Relaxed structures: amorphous SiO2/HfO2 with an oxide layer of 75% Y and 25% Ag

Each slab has the added oxide between SiO2 below and HfO2 above. Learned potentials melted, quenched and relaxed it. DFT then relaxed only its middle, for up to 12 steps.

A slab (Ag2Hf24O106Si24Y6), relaxed in r2SCAN:
162
Lattice="10.5 0 0 0 10.5 0 0 0 29" pbc="T T F"
O 7.251 0.693 5.293
O 0.292 7.362 5.324
O 4.544 0.043 5.376
O 1.915 9.595 5.448
O 9.718 9.804 5.409
O 3.735 7.748 5.518
O 0.119 4.393 5.741
O 5.562 2.706 5.766
Si 5.759 1.071 5.93
Si 0.486 8.895 5.893
Si 3.477 9.357 5.898
Si 8.717 0.44 6.024
O 9.642 1.796 6.023
O 4.323 5.068 6.023
Si 0.344 5.976 6.22
Si 3.5 6.407 6.48
Si 5.507 4.121 6.638
Si 10.071 3.192 6.735
O 1.92 6.02 6.697
O 6.832 5.11 6.77
O 9.479 6.137 7.149
O 5.866 0.78 7.526
O 8.721 3.647 7.5
O 0.529 8.757 7.527
O 3.595 9.379 7.527
O 8.28 10.356 7.496
Si 8.234 5.179 7.637
O 4.152 6.838 7.907
O 6.113 8.684 7.912
O 0.654 3.058 7.951
O 5.189 3.599 8.146
Si 6.819 10.139 8.179
Si 4.563 8.34 8.331
O 0.574 0.648 8.523
Si 0.458 9.596 8.899
O 7.743 5.554 9.139
Si 0.793 2.101 9.242
Si 5.432 3.749 9.703
O 1.638 8.94 9.848
O 9.613 9.386 9.787
O 6.645 10.339 9.787
O 4.543 8.681 9.894
O 2.242 2.238 9.985
O 4.825 5.084 10.331
O 4.12 0.667 10.412
O 10.217 2.454 10.362
Si 5.235 10.026 10.52
O 6.154 2.71 10.561
Si 8.229 5.766 10.697
O 9.502 4.866 10.962
O 8.633 7.29 10.968
Si 2.84 1.302 11.172
Si 9.257 8.755 11.242
Si 1.662 9.116 11.473
O 1.705 0.228 11.644
Si 10.133 3.509 11.625
O 7.004 5.391 11.692
Si 5.382 5.535 11.844
O 0.242 8.486 12.036
O 5.077 7.089 12.069
O 5.403 9.671 12.094
O 8.327 9.573 12.199
O 1.014 3.931 12.297
O 2.924 8.492 12.265
O 3.332 1.954 12.559
O 9.003 2.837 12.575
Si 4.494 8.422 12.729
Ag 6.391 2.797 12.843
O 4.696 4.666 12.973
Y 2.502 4.627 13.747
Y 7.18 10.353 13.848
Si 3.592 1.59 14.152
Si 9.173 2.646 14.226
O 4.862 8.567 14.264
O 5.107 1.045 14.372
O 0.02 1.772 14.402
Y 9.938 7.367 14.413
O 7.752 1.85 14.593
O 9.211 4.193 14.74
O 2.799 0.339 14.88
O 3.182 2.956 14.877
O 9.1 9.504 14.924
O 1.258 8.415 15.024
O 0.808 5.704 15.089
O 3.34 6.1 15.142
O 7.352 7.297 15.351
Y 0.587 0.039 15.497
Y 5.271 6.645 15.866
Hf 4.45 9.959 15.903
O 6.513 9.953 15.99
Hf 2.031 7.118 16.338
Hf 10.296 4.369 16.47
Hf 8.083 8.692 16.536
O 9.29 2.508 16.643
O 9.837 7.542 16.563
O 3.854 8.229 16.663
Ag 3.514 3.56 16.96
Y 7.182 1.715 17.083
O 4.652 0.624 17.483
O 4.884 5.392 17.544
O 1.1 3.157 17.565
O 8.579 0.057 17.693
O 0.926 0.28 17.692
O 1.147 5.657 17.717
O 9.002 5.168 17.764
O 1.512 8.097 18.184
Hf 10.149 1.809 18.347
O 5.686 2.849 18.534
Hf 10.144 7.013 18.505
O 7.988 8.043 18.468
O 8.198 2.474 18.872
Hf 4.686 1.268 19.343
Hf 4.875 4.589 19.349
O 3.306 3.015 19.425
Hf 1.605 4.249 19.407
Hf 1.302 9.686 19.389
Hf 8.344 9.707 19.549
Hf 8.515 4.276 19.561
O 10.402 3.178 19.797
O 10.101 8.527 19.78
O 3.011 0.248 19.919
O 6.546 0.323 19.866
O 6.722 5.252 19.934
O 10.086 0.433 19.954
O 3.119 5.549 19.956
O 10.149 5.649 20.01
O 1.383 4.34 21.627
O 4.882 4.338 21.625
O 8.38 4.34 21.628
O 1.384 9.591 21.624
O 4.881 9.587 21.626
O 8.38 9.59 21.623
O 1.383 1.617 21.82
O 4.882 1.614 21.82
O 8.381 1.616 21.819
O 1.381 6.865 21.818
O 4.882 6.862 21.82
O 8.381 6.865 21.819
Hf 3.131 0.499 22.111
Hf 6.631 0.499 22.11
Hf 10.132 0.502 22.107
Hf 3.13 5.749 22.108
Hf 6.63 5.749 22.111
Hf 10.13 5.75 22.111
Hf 1.383 3.085 23.211
Hf 4.882 3.084 23.209
Hf 8.382 3.085 23.21
Hf 1.383 8.335 23.207
Hf 4.882 8.333 23.209
Hf 8.382 8.335 23.206
O 3.132 1.935 23.637
O 6.632 1.935 23.636
O 10.132 1.937 23.635
O 3.132 4.376 23.581
O 6.629 4.376 23.583
O 10.131 4.378 23.583
O 3.131 7.185 23.633
O 6.632 7.185 23.636
O 10.132 7.188 23.634
O 3.131 9.626 23.583
O 6.632 9.626 23.582
O 10.131 9.628 23.576

A slab (Ag2Hf24O106Si24Y6), relaxed in r2SCAN:
162
Lattice="10.5 0 0 0 10.5 0 0 0 29" pbc="T T F"
O 6.674 5.241 5.192
O 9.338 4.465 5.332
O 5.724 2.921 5.436
O 8.583 6.984 5.421
O 5.652 0.36 5.565
O 3.814 4.537 5.647
O 0.932 2.723 5.708
O 0.122 8.522 5.663
O 7.84 9.416 5.659
Si 8.158 5.497 5.821
O 5.369 8.294 5.812
O 1.144 0.239 5.906
Si 5.435 4.437 5.89
O 3.397 1.702 5.999
O 3.029 6.829 6.028
Si 9.041 8.372 6.077
Si 5.002 1.686 6.182
Si 6.322 9.556 6.225
Si 0.051 3.935 6.286
Si 1.845 1.586 6.408
O 1.177 5.092 6.508
Si 1.333 9.261 6.51
Si 2.759 5.348 6.609
Si 4.019 7.942 6.643
O 2.973 9.179 6.553
O 8.157 5.403 7.449
O 5.596 4.886 7.452
O 5.412 1.902 7.727
O 9.838 3.473 7.681
O 8.956 8.503 7.699
O 6.14 9.698 7.843
O 1.737 1.59 8.028
O 4.577 7.365 8.08
O 0.969 8.95 8.067
O 3.217 5.222 8.192
Si 8.679 4.283 8.499
Si 4.744 5.787 8.505
Si 9.995 9.21 8.712
O 9.903 0.354 8.761
O 7.448 3.324 8.957
Si 6.169 2.311 9.104
Si 0.708 1.244 9.239
Si 6.608 9.858 9.414
O 9.21 5.159 9.721
O 6.771 0.944 9.752
O 8.108 9.229 9.867
O 0.331 2.589 10.028
O 4.952 2.83 10.056
O 5.136 5.811 10.082
O 10.422 8.541 10.177
O 1.431 0.259 10.348
O 5.483 9.262 10.366
O 2.538 3.442 11.249
Si 0.897 9.483 11.191
O 7.358 4.797 11.261
Si 8.78 8.685 11.317
Si 0.898 3.299 11.39
Si 8.958 5.378 11.374
Si 4.089 2.901 11.469
Si 5.869 5.284 11.536
O 8.92 7.067 11.496
Y 4.275 8.014 11.504
O 10.479 4.605 11.674
O 2.142 8.839 11.937
O 9.998 9.78 12.064
O 4.9 4.148 12.188
O 4.181 1.524 12.311
O 7.604 9.056 12.364
O 5.772 6.612 12.458
O 0.661 2.217 12.583
Y 6.262 0.251 12.997
O 8.045 1.466 13.11
O 8.627 5.337 13.182
O 4.63 9.159 13.175
Hf 9.913 1.094 13.547
Y 3.136 10.47 13.842
Y 7.365 7.559 13.991
O 0.72 5.061 14.319
Si 9.705 5.641 14.341
Ag 7.582 3.293 14.435
O 0.84 10.391 14.421
O 9.696 7.24 14.631
O 4.959 0.799 14.9
O 7.047 9.565 14.876
O 10.118 2.033 15.293
O 9.154 4.822 15.66
Hf 0.622 3.76 15.919
O 2.514 9.317 15.932
O 6.797 6.724 15.967
O 2.035 2.269 16.104
Y 1.034 7.34 16.068
O 7.414 1.783 16.226
Ag 4.424 2.629 16.197
Hf 6.253 0.141 16.323
Hf 1.098 0.571 16.339
O 1.749 5.295 16.715
O 4.222 7.069 17.131
Si 5.881 7.183 17.222
O 5.841 8.813 17.397
O 4.524 0.43 17.578
O 10.016 0.73 17.627
O 9.987 7.173 17.553
O 10.019 3.646 17.691
O 4.355 4.177 17.739
Y 8.416 5.567 17.693
Hf 3.523 9.103 17.8
Hf 8.412 2.053 17.923
Hf 3.107 5.7 18.218
O 2.031 7.65 18.236
O 1.86 10.343 18.167
O 6.432 6.232 18.427
O 7.121 0.603 18.513
O 7.357 3.685 18.517
Hf 5.552 4.167 19.332
Hf 5.372 0.5 19.428
Hf 0.311 7.285 19.392
Hf 0.472 0.536 19.453
O 1.58 2.261 19.479
Hf 0.434 3.796 19.528
O 1.54 5.466 19.478
O 4.747 2.311 19.838
O 9.501 5.703 19.801
O 10.108 9.163 19.842
O 4.174 9.385 19.753
O 9.488 2.119 19.864
O 4.236 5.592 19.902
O 0.304 0.449 21.547
O 5.552 0.44 21.542
O 5.546 3.943 21.538
O 0.297 3.958 21.544
O 5.554 7.439 21.545
O 0.305 7.463 21.554
O 3.023 0.447 21.739
O 8.273 0.448 21.743
O 3.017 3.946 21.73
O 8.269 3.953 21.737
O 3.023 7.449 21.742
O 8.275 7.452 21.749
Hf 4.133 2.197 22.019
Hf 9.383 2.202 22.024
Hf 4.137 5.696 22.021
Hf 9.387 5.702 22.033
Hf 4.138 9.197 22.026
Hf 9.391 9.202 22.038
Hf 6.799 0.445 23.13
Hf 1.55 0.451 23.132
Hf 6.795 3.946 23.125
Hf 1.549 3.95 23.127
Hf 6.8 7.444 23.134
Hf 1.555 7.452 23.137
O 0.249 2.209 23.498
O 2.693 2.201 23.549
O 5.498 2.197 23.496
O 7.94 2.198 23.549
O 0.256 5.706 23.507
O 2.699 5.696 23.548
O 5.502 5.689 23.499
O 0.255 9.21 23.518
O 5.503 9.193 23.503
O 7.945 5.695 23.558
O 2.698 9.202 23.554
O 7.945 9.198 23.56

A slab (Ag2Hf24O106Si24Y6), relaxed in r2SCAN:
162
Lattice="10.5 0 0 0 10.5 0 0 0 29" pbc="T T F"
O 9.456 5.36 5.29
O 6.75 5.894 5.312
O 4.896 7.964 5.286
O 4.37 0.25 5.587
O 0.571 7.324 5.587
O 1.628 4.806 5.673
O 4.18 5.397 5.744
O 2.514 9.02 5.688
Si 5.356 6.507 5.905
O 3.513 2.834 6.031
Si 0.357 5.767 6.026
Si 4.083 9.208 6.01
O 0.042 10.028 6.04
O 6.089 2.103 6.053
Si 8.049 5.33 6.117
Si 1.043 8.726 6.247
Si 3.06 4.377 6.345
Si 4.574 1.642 6.404
O 7.927 3.803 6.625
O 8.487 1.21 6.822
Si 7.349 2.369 7.034
Si 9.803 0.37 7.244
O 8.207 6.273 7.437
O 5.62 6.753 7.488
O 0.142 5.611 7.646
O 4.476 9.098 7.591
O 1.114 8.47 7.839
O 0.369 1.413 7.949
O 4.504 1.344 8.009
O 2.906 4.525 7.968
Si 4.758 7.742 8.425
O 9.441 9.755 8.373
O 6.78 2.412 8.57
Si 9.351 6.058 8.551
O 3.315 7.041 8.591
Si 0.017 8.71 8.997
Si 3.195 5.528 9.195
O 2.336 0.768 9.386
O 9.678 7.375 9.365
Si 3.893 1.136 9.485
Si 0.95 1.593 9.485
O 8.735 4.982 9.532
O 5.515 8.089 9.784
O 1.067 3.156 9.888
O 4.601 5.026 9.889
Si 7.351 2.206 10.069
O 4.736 0.06 10.32
O 3.862 2.543 10.315
O 7.478 0.655 10.398
O 2.093 5.437 10.385
O 0.618 9.054 10.427
O 8.691 2.85 10.746
O 0.146 0.996 10.761
O 6.268 3.075 10.924
Si 4.771 3.743 10.863
Si 8.894 4.441 11.018
Si 5.132 9.117 10.995
Si 1.32 4.193 11.117
O 10.363 4.808 11.612
Si 0.155 10.089 11.6
O 3.943 8.565 11.874
O 6.491 9.285 11.894
Si 7.572 10.496 11.9
O 7.911 5.041 12.131
O 9.086 9.906 12.089
O 4.7 4.144 12.419
O 2.018 3.716 12.472
O 1.196 9.888 12.779
O 7.042 1.083 12.977
Y 6.685 3.464 13.225
Ag 1.49 1.863 13.638
Y 2.864 8.653 13.655
Y 9.107 6.133 13.799
Y 3.33 4.941 14.01
O 4.25 6.977 14.435
O 1.491 6.28 14.451
O 7.486 7.262 14.497
O 8.29 4.342 14.629
O 3.873 10.218 14.907
O 5.553 4.687 14.995
Y 6.15 0.189 15.138
O 6.811 2.327 15.18
O 1.042 0.502 15.284
O 9.994 7.466 15.398
O 8.302 10.134 15.38
O 3.32 3.389 15.521
Hf 5.857 6.622 15.549
Si 8.075 3.24 15.802
Si 1.04 7.098 15.802
O 1.972 8.447 15.91
O 9.552 2.615 15.951
Ag 1.185 3.467 16.183
O 6.149 8.713 16.293
Hf 9.81 0.584 16.378
Hf 8.363 8.286 16.38
Hf 2.575 10.273 16.446
Hf 5.053 3.275 16.504
O 7.697 6.362 16.942
O 5.018 1.323 17
O 7.269 3.653 17.139
O 1.041 6.298 17.189
O 4.908 6.563 17.454
O 9.756 9.414 17.453
O 1.222 0.882 17.702
O 8.349 1.266 17.812
O 3.845 9.72 18.073
O 4.403 3.798 18.242
Hf 5.529 8.46 18.23
O 7.691 8.332 18.352
O 1.381 3.892 18.621
O 9.314 4.647 18.875
Hf 7.998 3.083 18.985
Hf 8.011 6.243 18.987
Hf 4.779 0.956 19.061
Hf 0.915 5.776 19.119
Hf 1.149 2.084 19.215
Hf 4.71 5.486 19.227
O 6.137 10.015 19.319
Y 8.391 10.176 19.275
O 6.688 4.705 19.373
O 2.833 6.423 19.595
O 6.374 2.028 19.725
O 9.854 7.04 19.697
O 6.061 7.099 19.722
O 3.014 1.729 19.755
O 9.714 1.932 19.783
O 1.085 0.528 21.36
O 4.595 0.528 21.362
O 8.085 0.526 21.365
O 1.085 5.779 21.36
O 4.592 5.779 21.362
O 8.085 5.776 21.364
O 1.084 3.052 21.553
O 4.587 3.053 21.555
O 8.084 3.051 21.561
O 1.087 8.303 21.552
O 4.589 8.303 21.556
O 8.087 8.302 21.558
Hf 2.837 1.939 21.844
Hf 6.335 1.936 21.849
Hf 9.834 1.937 21.847
Hf 2.837 7.189 21.844
Hf 6.338 7.186 21.848
Hf 9.835 7.188 21.846
Hf 1.086 4.523 22.942
Hf 4.587 4.523 22.945
Hf 8.085 4.522 22.948
Hf 1.088 9.773 22.943
Hf 4.59 9.773 22.945
Hf 8.088 9.772 22.947
O 2.838 0.565 23.313
O 6.337 0.563 23.323
O 9.836 0.565 23.32
O 2.835 5.815 23.314
O 6.336 5.813 23.321
O 9.835 5.815 23.319
O 2.834 3.375 23.368
O 6.333 3.372 23.375
O 9.837 3.374 23.372
O 2.837 8.625 23.37
O 6.338 8.622 23.374
O 9.839 8.624 23.37

A slab (Ag2Hf24O106Si24Y6), relaxed in r2SCAN:
162
Lattice="10.5 0 0 0 10.5 0 0 0 29" pbc="T T F"
O 3.771 7.743 5.349
O 9.585 5.311 5.453
O 9.933 0.17 5.628
O 9.465 2.635 5.576
O 1.26 6.575 5.627
O 5.697 9.625 5.63
O 1.648 9.165 5.727
O 7.476 1.032 5.99
Si 2.315 7.725 6.046
O 9.752 8.157 6.006
O 6.062 6.858 6.121
Si 5.131 8.196 6.136
Si 10.224 6.617 6.191
Si 9.016 1.282 6.344
O 4.958 1.707 6.327
Si 0.182 9.459 6.343
Si 9.757 3.975 6.381
Si 6.038 0.501 6.453
O 5.662 4.224 6.695
O 0.708 3.971 7.098
Si 4.71 3.021 7.265
O 3.136 3.356 7.293
Si 5.891 5.716 7.295
O 8.655 4.036 7.57
O 2.402 7.455 7.656
O 4.741 8.423 7.707
O 9.818 6.382 7.763
O 0.458 9.829 7.919
O 6.136 0.165 8.013
O 9.345 1.273 7.965
Si 1.774 3.389 8.163
O 4.539 5.926 8.186
O 7.151 5.95 8.284
Si 8.667 5.42 8.404
Si 3.788 7.325 8.463
O 1.317 1.88 8.594
Si 0.189 0.711 8.753
O 5.104 2.772 8.809
O 1.562 4.316 9.461
Si 6.382 0.04 9.612
O 9.363 5.076 9.856
O 7.768 9.752 9.859
O 3.363 7.405 9.979
Y 1.271 8.341 9.967
O 2.456 10.082 10.061
O 10.279 0.329 10.224
O 6.578 1.481 10.328
Si 5.292 2.48 10.392
O 5.121 9.833 10.363
Si 0.361 4.706 10.545
O 4.014 1.603 10.939
Si 9.028 9.974 10.873
Si 3.72 10.484 10.946
Ag 4.407 5.646 11.018
O 0.951 6.199 10.974
O 9.683 8.509 10.959
O 5.591 3.773 11.275
O 0.266 3.667 11.736
Ag 8.312 7.056 11.695
O 8.63 0.432 12.096
O 1.65 8.25 12.176
Si 1.338 6.66 12.534
O 3.466 10.007 12.532
O 2.73 5.922 12.919
O 7.06 5.867 12.97
O 1.018 0.231 13.167
O 5.391 8.141 13.26
Si 2.014 9.502 13.268
O 0.06 6.332 13.373
Si 7.941 0.766 13.537
O 6.449 1.453 13.474
Y 0.497 2.275 13.493
Y 6.037 3.7 13.498
O 3.906 3.633 13.706
Si 6.067 6.863 13.871
Si 3.45 5.097 14.162
O 7.675 9.807 14.163
O 8.905 1.881 14.265
Y 5.209 10.095 14.256
O 4.949 5.772 14.421
O 1.869 8.499 14.569
Y 8.95 5.996 14.671
O 7.05 7.189 15.128
O 3.422 0.159 15.221
O 1.616 2.414 15.347
O 10.036 4.257 15.341
O 7.287 4.225 15.352
O 2.494 5.192 15.421
O 9.802 8.073 15.421
Si 0.851 8.452 15.882
Hf 7.989 8.989 16.04
Hf 8.615 2.893 16.288
O 6.133 9.812 16.273
O 8.968 0.164 16.432
Hf 1.227 4.144 16.512
O 0.992 9.933 16.535
Hf 2.44 1.068 16.627
O 1.199 7.283 16.969
Y 6.469 5.624 17.227
O 10.324 2.6 17.313
O 7.861 7.369 17.44
O 7.317 1.897 17.538
O 4.642 6.61 17.51
O 4.342 1.388 17.598
O 2.556 3.124 17.724
O 8.268 4.251 17.888
Hf 9.946 0.122 18.14
Hf 5.968 0.197 18.055
O 1.264 0.885 18.427
O 0.78 4.849 18.447
O 10.101 8.736 18.736
O 7.765 9.881 18.701
O 5.771 4.074 18.847
O 4.712 9.396 18.77
Hf 0.746 6.879 18.889
Hf 4.242 2.744 19.084
Hf 0.86 2.744 19.208
Hf 7.506 3.008 19.223
Hf 4.415 7.545 19.162
Hf 8.101 7.989 19.317
O 5.947 1.599 19.73
O 9.498 1.748 19.652
O 2.546 6.898 19.731
O 6.274 6.961 19.728
O 9.472 6.574 19.824
O 2.602 2.087 19.962
O 0.808 2.858 21.419
O 4.314 2.857 21.413
O 7.812 2.858 21.416
O 0.813 8.109 21.429
O 4.315 8.11 21.429
O 7.817 8.112 21.43
O 0.812 0.331 21.616
O 4.313 0.33 21.616
O 7.813 0.331 21.623
O 0.815 5.583 21.617
O 4.314 5.583 21.612
O 7.813 5.586 21.618
Hf 2.563 1.447 21.899
Hf 6.063 1.446 21.901
Hf 9.562 1.449 21.905
Hf 2.564 6.7 21.91
Hf 6.064 6.701 21.909
Hf 9.564 6.701 21.911
Hf 0.813 4.112 23.003
Hf 4.313 4.11 22.998
Hf 7.811 4.11 23.001
Hf 0.813 9.365 23.012
Hf 4.312 9.364 23.013
Hf 7.813 9.363 23.016
O 2.563 0.014 23.434
O 6.06 0.012 23.437
O 9.564 0.013 23.438
O 2.564 2.819 23.368
O 6.062 2.816 23.37
O 9.559 2.818 23.376
O 2.565 5.259 23.431
O 6.061 5.257 23.43
O 9.563 5.259 23.431
O 2.563 8.071 23.383
O 6.064 8.068 23.385
O 9.566 8.07 23.386

A slab (Ag2Hf24O106Si24Y6), relaxed in r2SCAN:
162
Lattice="10.5 0 0 0 10.5 0 0 0 29" pbc="T T F"
O 0.125 0.099 5.345
O 0.422 7.996 5.402
O 8.546 9.056 5.648
O 2.744 9.601 5.552
O 8.246 1.367 5.769
Si 1.164 9.407 5.81
O 8.871 6.288 5.912
O 7.656 3.997 5.953
Si 9.131 0.048 6.051
Si 9.46 7.758 6.132
O 4.395 0.877 6.501
O 6.388 6.367 6.489
O 4.925 8.612 6.566
Si 7.702 5.45 6.688
Si 3.871 9.848 6.736
Si 7.792 2.586 6.759
O 3.899 6.18 7.209
Si 5.206 7.167 7.249
O 3.931 3.467 7.313
O 6.352 2.299 7.412
O 1.158 9.436 7.422
Si 4.771 2.083 7.545
O 9.299 10.493 7.681
O 9.624 7.905 7.768
O 8.867 2.793 7.97
Si 3.706 4.853 8.145
Si 10.282 9.322 8.228
O 7.91 5.144 8.293
O 3.472 9.816 8.324
O 2.251 5.004 8.843
O 5.641 7.363 8.814
O 4.45 1.598 9.058
Si 8.786 3.986 9.081
O 4.833 4.937 9.31
Si 3.823 0.215 9.628
O 10.221 4.564 9.554
O 0.091 9.283 9.786
O 1.472 2.729 9.997
Si 1.286 4.35 9.985
Si 5.447 6.274 9.986
O 2.393 0.399 10.382
O 7.874 3.552 10.353
O 5.039 10.143 10.598
O 6.785 5.879 10.79
Si 1.33 1.487 11.01
O 4.406 6.888 11.078
O 10.209 1.245 11.27
Si 10.343 8.831 11.306
O 1.733 4.915 11.425
Si 6.956 4.338 11.465
O 7.272 0.983 11.589
O 10.325 7.268 11.603
O 5.486 3.815 11.817
O 8.934 9.515 11.752
Si 5.84 0.23 11.909
Si 8.846 0.628 12.071
O 0.998 9.535 12.226
O 2.135 1.882 12.404
Ag 8.148 7.041 12.364
Si 4.213 7.266 12.612
O 4.622 1.013 12.677
O 7.861 4.61 12.773
O 3.357 8.615 12.769
Y 3.619 4.032 12.911
O 6.294 9.636 13.019
Y 0.814 6.06 13.149
Si 3.186 1.162 13.439
O 5.666 7.257 13.44
O 3.31 6.207 13.452
Si 1.946 9.098 13.455
O 9.008 0.924 13.627
O 1.5 4.148 13.982
Si 6.41 8.593 14.238
O 2.458 10.441 14.206
O 1.169 8.017 14.369
O 3.517 2.322 14.472
O 5.026 4.543 14.708
O 9.597 6.237 14.681
O 7.96 8.493 14.761
Y 7.821 4.586 14.872
O 9.678 3.47 15.149
Si 0.755 3.775 15.34
Y 4.584 6.511 15.532
O 5.385 8.67 15.474
Y 9.372 1.307 15.637
Hf 9.681 7.868 15.768
O 7.193 2.59 15.92
O 1.156 2.333 16.033
Y 4.946 2.833 15.951
O 6.643 6.121 16.13
O 1.094 5.027 16.331
O 10.469 9.761 16.313
Ag 6.746 9.386 17.185
O 5.456 1.191 17.484
O 3.401 7.007 17.472
O 8.582 7.326 17.497
O 0.707 7.574 17.532
O 8.286 0.717 17.624
O 3.337 3.832 17.571
O 2.932 0.436 17.676
O 5.879 4.043 17.79
O 8.408 4.17 17.784
Hf 1.952 2.275 17.894
Hf 1.366 9.583 17.856
Hf 7.087 2.348 18.044
Hf 1.744 5.762 18.024
Hf 7.1 5.76 17.988
O 0.483 0.953 18.378
O 0.833 3.722 18.66
Hf 4.446 0.553 19.14
O 5.357 9.235 19.056
O 5.536 6.044 19.23
Hf 9.308 0.35 19.329
Hf 4.469 4.026 19.295
Hf 4.215 7.632 19.269
Hf 9.59 7.591 19.258
Hf 9.602 4.223 19.388
O 0.256 5.952 19.442
O 0.175 9.274 19.426
O 2.824 9.152 19.634
O 3.074 2.27 19.697
O 5.671 2.301 19.657
O 8.511 2.315 19.714
O 3.004 5.671 19.729
O 8.258 5.862 19.774
O 8.211 9.2 19.77
O 4.146 0.522 21.398
O 9.398 0.523 21.41
O 4.146 4.029 21.404
O 9.398 4.025 21.411
O 4.146 7.521 21.401
O 9.399 7.52 21.41
O 1.619 0.522 21.596
O 6.871 0.523 21.6
O 1.617 4.025 21.591
O 6.872 4.024 21.601
O 1.616 7.519 21.597
O 6.87 7.523 21.603
Hf 2.735 2.274 21.878
Hf 7.988 2.273 21.891
Hf 2.737 5.773 21.883
Hf 7.988 5.775 21.894
Hf 2.734 9.271 21.88
Hf 7.986 9.273 21.892
Hf 0.154 0.521 22.991
Hf 5.396 0.522 22.985
Hf 0.154 4.022 22.992
Hf 5.4 4.023 22.988
Hf 0.151 7.52 22.995
Hf 5.396 7.522 22.989
O 1.301 2.275 23.408
O 4.104 2.274 23.352
O 6.545 2.273 23.412
O 9.358 2.273 23.365
O 1.3 5.768 23.415
O 4.102 5.781 23.362
O 6.544 5.771 23.416
O 9.356 5.779 23.371
O 1.302 9.27 23.413
O 4.103 9.274 23.353
O 6.545 9.273 23.416
O 9.359 9.274 23.364

A slab (Ag2Hf24O106Si24Y6), relaxed in r2SCAN:
162
Lattice="10.5 0 0 0 10.5 0 0 0 29" pbc="T T F"
O 7.008 1.477 5.247
O 7.602 4.289 5.28
O 7.91 9.407 5.333
O 3.692 1.853 5.448
O 3.615 4.779 5.548
O 8.846 6.849 5.506
O 2.352 7.379 5.623
O 5.194 10.15 5.652
O 0.074 8.82 5.856
O 2.514 9.981 5.95
Si 6.789 10.482 5.892
Si 7.038 2.917 6.017
Si 9.007 8.393 6.059
Si 3.836 0.393 6.202
Si 3.943 3.288 6.202
Si 7.943 5.652 6.153
Si 1.629 8.667 6.344
Si 2.973 6.073 6.371
O 6.534 6.389 6.465
O 5.534 3.272 6.558
O 1.665 5.462 7.122
O 8.116 2.613 7.183
O 2.869 3.189 7.432
O 4.109 6.675 7.377
O 8.678 5.124 7.517
O 6.96 10.434 7.513
O 0.127 3.354 7.736
O 8.649 8.45 7.657
O 3.984 0.674 7.807
Si 5.672 6.67 7.796
Si 1.584 4.051 7.9
Si 9.042 3.619 8.031
O 1.655 8.47 7.97
Si 7.398 9.168 8.433
O 6.181 8.06 8.492
O 5.913 5.393 8.764
Si 3.893 0.38 9.381
O 1.748 4.542 9.429
O 6.394 2.536 9.544
Si 1.726 8.934 9.541
O 8.835 3.211 9.559
O 3.27 9.419 9.729
O 7.687 10.121 9.751
Si 5.982 4.174 9.94
O 2.925 1.531 9.996
O 0.884 10.361 10.077
O 5.28 0.326 10.185
Si 6.738 1.031 10.187
O 1.177 7.839 10.546
O 0.659 2.61 10.699
Si 1.529 1.235 10.808
O 4.644 4.067 10.768
Si 0.908 4.261 10.776
O 7.23 4.701 10.884
O 9.961 5.044 10.86
Si 8.69 4.042 10.951
O 7.312 1.196 11.675
Y 10.114 8.905 11.806
O 1.746 4.721 12.052
O 1.995 1.099 12.339
O 8.91 3.114 12.26
Y 3.557 3.197 12.365
Si 8.484 1.606 12.724
O 9.673 0.491 12.756
O 8.788 7.64 12.809
Ag 4.366 9.902 12.795
Y 2.442 6.793 13.038
O 1.176 8.717 13.209
O 4.611 1.521 13.303
O 3.591 4.948 13.667
O 4.325 7.8 13.656
Y 1.133 0.222 14.194
O 7.869 1.771 14.22
Si 8.289 7.734 14.326
O 6.81 7.06 14.521
O 8.014 9.271 14.784
Si 5.34 7.606 14.934
Y 4.534 1.079 15.322
O 2.449 2.188 15.263
O 9.378 6.938 15.304
O 10.361 2.163 15.44
Ag 8.915 3.9 15.501
O 2.059 6.893 15.536
O 2.72 9.713 15.505
Hf 8.362 0.471 15.647
Y 3.323 4.568 15.657
O 5.314 8.976 15.833
O 10.252 10.06 15.83
O 4.807 6.385 15.956
O 4.991 3.145 16.074
Si 2.502 8.314 16.247
Si 1.193 2.443 16.319
O 6.513 0.561 16.627
O 1.44 3.948 16.918
Hf 10.368 6.687 16.978
O 1.252 8.398 17.336
O 1.348 1.234 17.474
O 9.245 5.107 17.506
O 3.62 8.16 17.537
O 9.016 0.917 17.585
O 4.197 1.135 17.8
O 9.313 8.212 17.778
Hf 5.366 9.799 17.825
Hf 0.028 10.076 17.809
O 3.781 4.708 17.886
Hf 5.158 3.088 18.019
Hf 4.997 6.422 17.977
O 6.311 7.891 18.279
O 6.325 5.028 18.405
O 6.94 2.715 18.733
O 1.32 6.34 18.865
Hf 8.186 4.577 19.117
Hf 2.616 1.192 19.216
Hf 2.274 4.548 19.249
O 6.789 10.127 19.206
Hf 8.076 1.22 19.284
Hf 2.443 8.162 19.283
Hf 8.011 8.308 19.284
O 1.445 9.963 19.356
O 1.477 2.834 19.511
O 3.973 9.768 19.618
O 3.988 2.905 19.714
O 3.883 6.598 19.703
O 9.292 9.935 19.715
O 9.195 2.933 19.769
O 8.776 6.444 19.764
O 2.74 1.188 21.366
O 7.99 1.171 21.365
O 2.741 4.682 21.359
O 7.99 4.672 21.36
O 2.74 8.191 21.363
O 7.99 8.175 21.363
O 0.02 1.182 21.561
O 5.27 1.179 21.559
O 0.019 4.679 21.561
O 5.269 4.679 21.555
O 0.018 8.184 21.563
O 5.269 8.182 21.557
Hf 4.154 2.93 21.844
Hf 9.405 2.929 21.847
Hf 4.158 6.431 21.841
Hf 9.407 6.428 21.846
Hf 4.153 9.932 21.848
Hf 9.403 9.931 21.85
Hf 6.739 1.174 22.95
Hf 1.495 4.682 22.948
Hf 6.742 4.674 22.945
Hf 1.492 8.185 22.95
Hf 6.741 8.175 22.948
Hf 1.49 1.184 22.953
O 2.788 2.937 23.321
O 8.034 2.923 23.318
O 2.791 6.434 23.314
O 8.039 6.419 23.318
O 2.786 9.936 23.323
O 8.034 9.92 23.324
O 0.345 2.934 23.377
O 5.593 2.928 23.372
O 0.35 6.434 23.372
O 5.597 6.428 23.369
O 0.343 9.936 23.379
O 5.592 9.927 23.376
